Relaxed surfaces of YSbO4 (P-1)

Miller indices refer to the conventional cell with roughly a = 5.3 Å, b = 7.5 Å, c = 7.6 Å, alpha = 81.1°, beta = 88.2°, gamma = 89.7°. A slab's termination, or an adsorbate's site, needn't be the most stable one. Unless it was free, the lattice is the bulk crystal's, which may come from another functional.

A (001) slab (32 O, 8 Sb and 8 Y atoms), relaxed in r2SCAN:
48
Lattice="5.3507 0 0 0.0369 7.4819 0 0 0 28.5914" pbc="T T F"
O 0.281 3.205 7.697
O 2.885 6.948 7.692
Y 4.134 1.622 8.141
Y 4.372 5.367 8.139
O 3.017 3.648 8.183
O 0.161 7.385 8.173
O 2.232 1.456 9.319
Sb 1.457 3.299 9.268
O 0.924 5.198 9.324
Sb 1.713 7.042 9.272
O 5.086 2.529 10.096
O 3.443 6.283 10.082
O 2.397 3.541 11.031
O 0.77 7.292 11.026
O 3.557 0.934 11.835
Sb 4.132 2.823 11.798
O 4.935 4.662 11.815
Sb 4.394 6.58 11.792
O 2.874 6.211 12.93
O 0.254 2.463 13.03
Y 1.475 4.533 13.111
Y 1.731 0.779 13.275
O 0.159 6.67 13.442
O 3.033 2.949 13.457
O 3.015 0.593 15.135
O 0.575 4.354 15.149
Y 4.317 2.763 15.316
Y 4.61 6.491 15.48
O 0.443 1.079 15.561
O 3.211 4.813 15.662
Sb 1.916 0.719 16.794
O 2.491 2.608 16.757
Sb 1.691 4.444 16.8
O 1.149 6.362 16.777
O 3.651 0.001 17.561
O 5.315 3.732 17.565
O 0.962 1.013 18.495
O 2.642 4.741 18.509
Sb 4.591 0.244 19.323
O 3.816 2.086 19.273
Sb 4.372 3.983 19.319
O 5.161 5.827 19.268
O 0.573 3.639 20.419
O 3.068 7.376 20.408
Y 1.914 1.921 20.451
Y 1.713 5.657 20.453
O 0.417 0.337 20.894
O 3.2 4.076 20.9

A (102) slab (64 O, 16 Sb and 16 Y atoms), relaxed in r2SCAN:
96
Lattice="7.4819 0 0 1.1292 12.8786 0 0 0 27.5246" pbc="T T F"
O 3.608 11.371 7.646
O 1.319 1.666 8.031
O 6.816 4.772 8.173
O 5.266 1.669 8.326
O 5.138 7.139 8.34
O 2.663 8.518 8.306
O 3.474 4.91 8.548
Y 3.206 0.5 8.551
O 8.379 10.82 8.725
Y 1.45 3.648 8.907
Sb 3.26 6.795 8.891
Y 7.068 0.563 8.962
O 1.327 6.165 8.983
Sb 6.856 6.503 9.016
Sb 2.861 10.4 9.075
O 6.178 12.067 9.121
Y 5.2 3.533 9.296
Sb 6.62 10.254 9.438
O 7.276 8.366 9.559
O 4.746 9.707 9.693
O 3.09 2.423 9.941
O 2.868 12.283 9.946
O 7.303 2.796 10.141
O 6.21 5.614 10.619
O 3.529 6.979 10.798
O 2.455 9.841 10.94
O 6.847 0.455 11.255
O 6.736 10.333 11.366
O 5.138 2.922 11.559
O 2.536 4.309 11.574
O 3.632 0.563 11.922
Sb 3.236 2.46 11.907
Y 4.485 9.009 11.851
Sb 6.99 2.317 12.018
O 0.925 6.571 12.038
Y 2.723 12.361 12.115
Y 0.822 8.905 12.201
O 1.391 1.79 12.307
Sb 2.786 6.035 12.424
Sb 6.573 5.907 12.538
O 6.227 7.817 12.475
Y 6.48 12.259 12.518
O 7.277 4.07 12.881
O 4.655 5.51 12.93
O 4.286 10.892 13
O 2.915 7.941 13.075
O 1.101 11.244 13.228
O 6.351 1.289 13.646
O 3.521 2.709 13.879
O 2.419 5.632 14.297
O 6.715 5.984 14.524
O 8.086 8.935 14.45
O 6.346 11.367 14.595
O 3.725 12.806 14.643
Y 4.521 4.617 15.007
O 4.774 9.06 15.05
Sb 4.428 10.97 14.986
Sb 8.215 10.842 15.1
O 0.999 2.208 15.217
Y 2.697 7.972 15.324
Y 0.796 4.515 15.409
Sb 2.882 1.681 15.507
O 2.595 10.306 15.487
Sb 6.636 1.537 15.617
O 6.24 3.435 15.602
Y 6.516 7.868 15.674
O 4.734 1.076 15.966
O 8.466 12.567 15.95
O 4.265 6.543 16.159
O 3.025 3.543 16.269
O 1.064 7.036 16.585
O 7.473 9.898 16.727
O 4.791 11.263 16.905
O 2.57 1.202 17.384
O 6.782 1.574 17.584
O 0.651 4.593 17.579
O 6.255 7.169 17.831
O 3.725 8.51 17.966
Sb 4.381 6.623 18.086
Y 4.673 0.464 18.229
O 4.824 4.81 18.404
Sb 0.659 6.476 18.45
Sb 4.145 10.374 18.508
O 2.192 10.712 18.541
Y 0.941 0.349 18.617
Y 2.804 3.435 18.563
Sb 7.742 10.081 18.634
O 2.622 6.057 18.799
Y 6.666 3.497 18.973
O 7.528 11.966 18.977
O 4.606 2.329 19.198
O 0.856 8.358 19.218
O 5.864 9.738 19.185
O 4.185 12.104 19.352
O 1.072 2.332 19.493
O 7.393 5.505 19.879

A (010) slab (32 O, 8 Sb and 8 Y atoms), relaxed in r2SCAN:
48
Lattice="5.3507 0 0 -0.2325 7.5851 0 0 0 29.2003" pbc="T T F"
O 1.934 1.504 7.662
O 5.061 4.891 8.092
Y 3.738 2.652 8.172
O 4.802 0.252 8.544
O 2.591 4.502 8.529
Sb 3.732 6.073 8.795
Sb 1.257 0.955 9.369
O 1.98 6.786 9.426
O 0.025 2.523 9.662
O 2.697 2.103 10.077
Y 1.013 4.488 10.054
O 4.544 5.838 10.542
O 0.707 0.63 11.297
Y 4.165 1.884 11.709
O 2.354 4.558 11.803
O 4.996 3.877 12.228
Sb 3.907 5.536 12.405
O 2.994 7.296 12.359
Sb 1.468 0.313 13.137
O 0.277 6.175 13.207
O 2.557 1.994 13.286
O 0 1.471 13.705
Y 1.301 3.79 13.777
O 3.114 5.182 14.192
O 2.078 0.074 15.008
Y 3.891 1.465 15.423
O 5.192 3.785 15.495
O 2.635 3.261 15.915
O 4.682 6.666 15.993
Sb 3.724 4.943 16.064
O 1.966 5.545 16.841
Sb 1.053 7.305 16.796
O 0.196 1.379 16.973
O 2.838 0.698 17.397
Y 1.027 3.371 17.491
O 4.485 4.626 17.904
O 0.415 7.003 18.659
Y 4.179 0.768 19.147
O 2.495 3.153 19.124
O 5.167 2.733 19.539
Sb 3.935 4.301 19.831
O 2.98 6.055 19.774
Sb 1.228 6.768 20.405
O 2.601 0.754 20.671
O 0.39 5.004 20.656
Y 1.454 2.603 21.029
O 0.131 0.365 21.108
O 3.258 3.751 21.539

A (10-2) slab (64 O, 16 Sb and 16 Y atoms), relaxed in r2SCAN:
96
Lattice="7.4819 0 0 1.2346 13.2499 0 0 0 27.1564" pbc="T T F"
O 2.395 8.128 7.685
O 5.563 1.596 8.096
O 3.579 4.891 8.077
O 3.408 11.061 8.218
O 7.138 4.911 8.319
O 8.442 12.449 8.27
O 1.408 1.443 8.445
O 5.252 8.758 8.616
Y 1.704 6.051 8.745
Y 3.448 2.771 8.795
Sb 2.848 12.804 8.816
O 3.56 0.191 8.883
Y 5.316 5.997 8.882
Sb 3.237 9.162 9.021
Sb 6.744 13.112 8.959
Y 7.175 2.916 9.134
Sb 6.958 9.306 9.45
O 7.361 7.418 9.49
O 6.33 11.242 9.592
O 1.339 9.851 9.665
O 1.801 3.922 9.785
O 3.327 7.265 9.911
O 5.092 3.518 10.036
O 6.203 0.734 10.547
O 2.6 12.633 10.728
O 3.66 9.849 10.805
O 5.531 5.903 11.104
O 2.371 2.062 11.423
O 7.263 3.447 11.396
O 6.84 9.296 11.38
O 1.32 5.828 11.585
Sb 1.675 3.906 11.757
Sb 5.427 4.054 11.882
Y 1.645 10.504 11.883
O 5.234 13.093 11.943
Y 3.384 6.857 12.043
Y 5.294 10.804 11.976
Y 7.092 7.142 12.118
O 3.53 4.562 12.158
Sb 2.11 0.359 12.33
Sb 5.848 0.481 12.464
O 7.412 11.807 12.53
O 1.865 8.432 12.711
O 5.146 2.327 12.805
O 0.257 0.904 12.873
O 5.026 7.944 13.017
O 3.252 11.69 12.985
O 6.14 5.098 13.445
O 1.395 3.728 13.711
O 2.508 0.882 14.139
O 5.518 10.386 14.171
O 7.278 7.922 14.284
O 5.67 0.394 14.446
O 2.388 6.499 14.352
O 1.357 10.269 14.627
Sb 1.687 8.345 14.693
Sb 5.425 8.466 14.826
Y 0.443 1.684 15.038
O 4.005 4.264 14.999
Y 4.15 1.969 15.113
O 3.535 8.982 15.213
Y 3.475 11.272 15.18
Sb 2.107 4.772 15.274
Y 7.125 11.572 15.274
Sb 5.86 4.92 15.4
O 6.214 2.998 15.571
O 5.164 6.764 15.733
O 7.753 5.379 15.76
O 1.93 12.779 15.777
O 2.003 2.923 16.052
O 6.17 9.443 16.429
O 5.109 12.227 16.351
O 1.332 8.092 16.609
O 2.443 5.308 17.121
O 4.208 1.561 17.246
O 5.733 4.904 17.372
O 7.43 12.225 17.491
O 2.439 10.834 17.564
O 0.174 1.408 17.666
Sb 1.812 12.77 17.706
Y 7.841 5.91 18.023
Sb 5.533 12.914 18.136
Sb 2.025 8.964 18.197
Y 2.218 2.829 18.274
O 3.974 8.635 18.274
Sb 5.921 9.272 18.341
Y 5.831 2.775 18.411
Y 4.086 6.055 18.362
O 2.282 0.068 18.54
O 6.127 7.383 18.711
O 0.397 3.915 18.837
O 7.809 9.626 18.886
O 5.361 11.015 18.938
O 3.956 3.935 19.08
O 1.972 7.23 19.061
O 5.139 0.698 19.471
